Relaxed surfaces of Ti3Sc9N13 (R3)

Miller indices refer to the conventional cell with roughly a = 11.3 Å, c = 7.7 Å. A slab's termination, or an adsorbate's site, needn't be the most stable one. Unless it was free, the lattice is the bulk crystal's, which may come from another functional.

A (31-42) slab (65 N, 45 Sc and 15 Ti atoms), relaxed in r2SCAN with the first 25 atoms held:
125
Lattice="7.0095 0 0 1.4388 18.1969 0 0 0 24.1045" pbc="T T F"
N 2.909 1.412 11.88
N 4.225 5.628 11.901
Sc 4.975 7.72 11.933
Ti 7.721 9.171 11.89
Ti 4.791 0.771 11.957
Sc 0.693 2.119 12.02
N 5.547 2.784 12.011
Sc 3.5 3.508 12.006
N 1.4 4.22 12.008
Sc 6.294 4.952 11.953
Sc 2.061 6.359 11.982
N 2.705 8.439 11.993
N 5.665 9.799 11.965
Sc 3.509 10.579 11.984
N 1.317 11.022 12.025
Ti 6.312 12.046 11.993
N 4.422 12.533 11.978
N 6.872 13.955 11.98
Sc 4.836 14.685 11.987
Sc 7.745 16.115 12.009
N 5.652 16.923 12.022
N 0.007 0.059 12.059
N 2.839 15.548 12.117
Sc 3.534 17.595 12.067
N 7.039 7.043 12.225
N 7.197 6.976 7.4
N 2.605 1.341 7.597
Sc 0.592 2.006 7.558
Sc 3.521 3.491 7.584
N 1.469 4.352 7.619
Sc 4.901 7.688 7.633
N 2.792 8.358 7.63
Sc 7.709 9.06 7.638
N 5.617 9.78 7.619
Sc 3.494 10.487 7.606
N 1.426 11.197 7.561
Sc 6.331 11.933 7.624
Sc 2.134 13.322 7.553
N 6.981 14.011 7.595
N 2.945 15.356 7.588
Sc 7.714 16.166 7.571
N 1.701 18.06 7.621
N 5.641 2.962 7.746
Sc 6.35 4.992 7.66
N 4.224 5.642 7.698
N 4.24 12.594 7.734
N 5.549 16.555 7.663
Ti 3.577 17.633 7.734
Ti 2.002 6.324 7.771
Ti 4.885 14.807 7.762
Ti 5.605 2.835 9.644
N 2.24 13.297 9.643
Sc 2.862 1.447 9.722
N 0.595 2.137 9.737
N 3.549 3.503 9.709
N 2.252 6.244 9.71
N 4.778 7.645 9.743
Ti 4.128 12.596 9.731
N 4.885 14.68 9.74
N 3.568 17.536 9.701
Sc 6.966 0.055 9.783
Sc 1.39 4.239 9.78
N 6.189 4.763 9.79
Ti 4.279 5.696 9.765
Sc 2.735 8.381 9.799
Sc 5.644 9.771 9.791
N 3.541 10.628 9.775
Sc 1.41 11.277 9.84
N 6.312 11.957 9.812
Sc 7.058 14.006 9.814
Sc 2.801 15.392 9.843
N 7.747 16.111 9.764
Sc 5.666 16.896 9.776
N 0.732 9.232 9.877
N 4.936 0.751 9.99
N 5.015 7.711 14.074
N 6.332 11.964 14.105
N 5.085 0.655 14.168
N 0.553 2.078 14.209
Sc 5.515 2.802 14.211
Sc 1.378 4.187 14.223
Ti 6.886 7.067 14.222
Sc 2.806 8.443 14.239
N 7.656 9.09 14.233
N 3.495 10.522 14.215
Sc 1.391 11.215 14.189
Sc 4.173 12.647 14.187
Sc 7.061 14.026 14.171
N 4.833 14.746 14.199
Ti 2.819 15.511 14.172
N 7.79 16.096 14.189
Sc 5.624 16.914 14.218
N 3.433 17.352 14.236
Ti 7.002 0.176 14.26
N 3.501 3.644 14.257
N 6.307 5.022 14.251
Sc 4.222 5.695 14.27
N 2.127 6.376 14.26
Sc 5.605 9.803 14.256
N 2.117 13.329 14.408
Ti 3.459 3.559 16.21
Ti 2.142 6.452 16.236
N 7.011 0.049 16.255
N 1.409 4.175 16.33
N 7.231 6.904 16.288
N 2.592 8.356 16.348
Ti 2.129 13.29 16.264
N 2.796 15.404 16.328
Sc 4.793 0.819 16.379
Sc 0.771 2.141 16.391
N 5.451 2.861 16.37
Sc 6.259 4.993 16.415
N 4.019 5.394 16.382
Sc 7.563 9.032 16.418
N 5.633 10.053 16.363
Sc 3.539 10.463 16.44
N 1.448 11.368 16.422
Sc 6.337 11.977 16.41
N 4.129 12.697 16.391
N 7.075 14.059 16.37
Sc 4.877 14.762 16.369
Sc 7.743 16.125 16.365
N 5.622 16.843 16.369
Sc 3.542 17.613 16.355
N 2.773 1.459 16.654

A (21-31) slab (52 N, 36 Sc and 12 Ti atoms), relaxed in r2SCAN with the first 37 atoms held:
100
Lattice="7.0095 0 0 -0.6733 12.0954 0 0 0 27.9668" pbc="T T F"
N 4.231 4.32 11.648
Ti 2.006 5.039 11.678
N 0.124 5.683 11.72
Sc 4.917 6.352 11.986
N 2.761 7.008 12.1
Sc 0.714 7.72 12.228
N 5.624 8.42 12.359
Sc 3.509 9.149 12.439
N 1.44 9.824 12.512
Sc 6.285 10.528 12.726
Sc 2.19 11.874 12.927
N 0.593 0.475 13.118
N 4.253 11.155 13.09
Ti 5.609 1.214 13.15
N 3.553 1.817 13.339
Sc 1.397 2.58 13.5
N 6.214 3.009 13.622
Ti 4.2 4.021 13.778
N 2.31 4.503 13.852
N 4.76 5.9 14.114
Sc 2.724 6.616 14.255
N 0.727 7.441 14.541
Sc 5.633 8.018 14.539
N 3.54 8.81 14.7
Sc 1.422 9.463 14.867
N 6.343 10.114 14.98
Ti 4.118 10.833 15.01
N 2.236 11.477 15.052
Sc 0.693 0.051 15.319
N 5.547 0.707 15.432
Sc 3.5 1.419 15.56
N 1.4 2.118 15.691
Sc 6.294 2.848 15.772
N 4.225 3.522 15.845
Sc 2.061 4.226 16.058
Sc 4.975 5.573 16.259
N 0.029 4.854 16.422
N -0.199 6.817 7.52
Sc 4.962 7.463 7.608
N 2.886 8.012 7.934
Sc 0.77 8.561 7.874
N 5.647 9.427 8.103
Sc 3.547 10.052 8.291
N 1.433 10.663 8.429
N 4.402 12.01 8.365
Ti 6.227 11.304 8.617
Sc 2.785 0.558 8.73
N 0.676 1.199 8.84
Sc 5.603 1.886 8.982
N 3.501 2.604 9.095
Sc 1.382 3.293 9.202
N 6.307 3.939 9.319
Sc 0.019 6.034 9.413
Sc 4.206 4.62 9.5
N 2.158 5.327 9.698
N 4.822 6.771 9.706
Ti 2.827 7.467 9.743
N 0.782 8.166 10.015
Sc 5.648 8.848 10.201
N 3.404 9.363 10.303
Ti 1.484 10.249 10.43
N -0.544 10.837 10.497
N 2.671 0.125 10.797
Sc 0.636 0.84 10.972
N 5.626 1.617 11.218
Sc 3.524 2.183 11.221
N 1.43 3.011 11.36
Sc 6.332 3.684 11.527
N 2.719 6.255 16.475
Ti 0.686 6.951 16.485
N 5.675 7.608 16.679
Sc 3.495 8.401 16.819
N 1.311 8.818 16.955
Ti 6.326 9.801 17.111
N 4.418 10.294 17.176
N -0.119 11.695 17.467
Sc 5.519 0.33 17.562
N 3.501 1.106 17.788
Sc 1.346 1.635 17.776
N 6.267 2.433 18.043
Sc 4.225 3.182 18.2
N 2.093 3.787 18.354
N 4.964 5.241 18.471
Ti 0.009 4.597 18.57
Sc 2.821 5.956 18.584
N 0.678 6.519 18.718
Sc 5.63 7.267 18.818
N 3.503 7.945 18.961
Sc 1.415 8.685 19.045
N 6.339 9.339 19.112
Sc 4.15 10.031 19.325
Ti 3.498 0.571 19.64
Sc 0.068 11.333 19.585
N 2.106 10.701 19.71
N 4.774 12.057 19.727
N 1.397 1.273 19.912
Sc 6.169 2.049 20.142
N 3.961 2.444 20.235
Ti 2.001 3.044 20.189
N 0.29 3.828 20.384
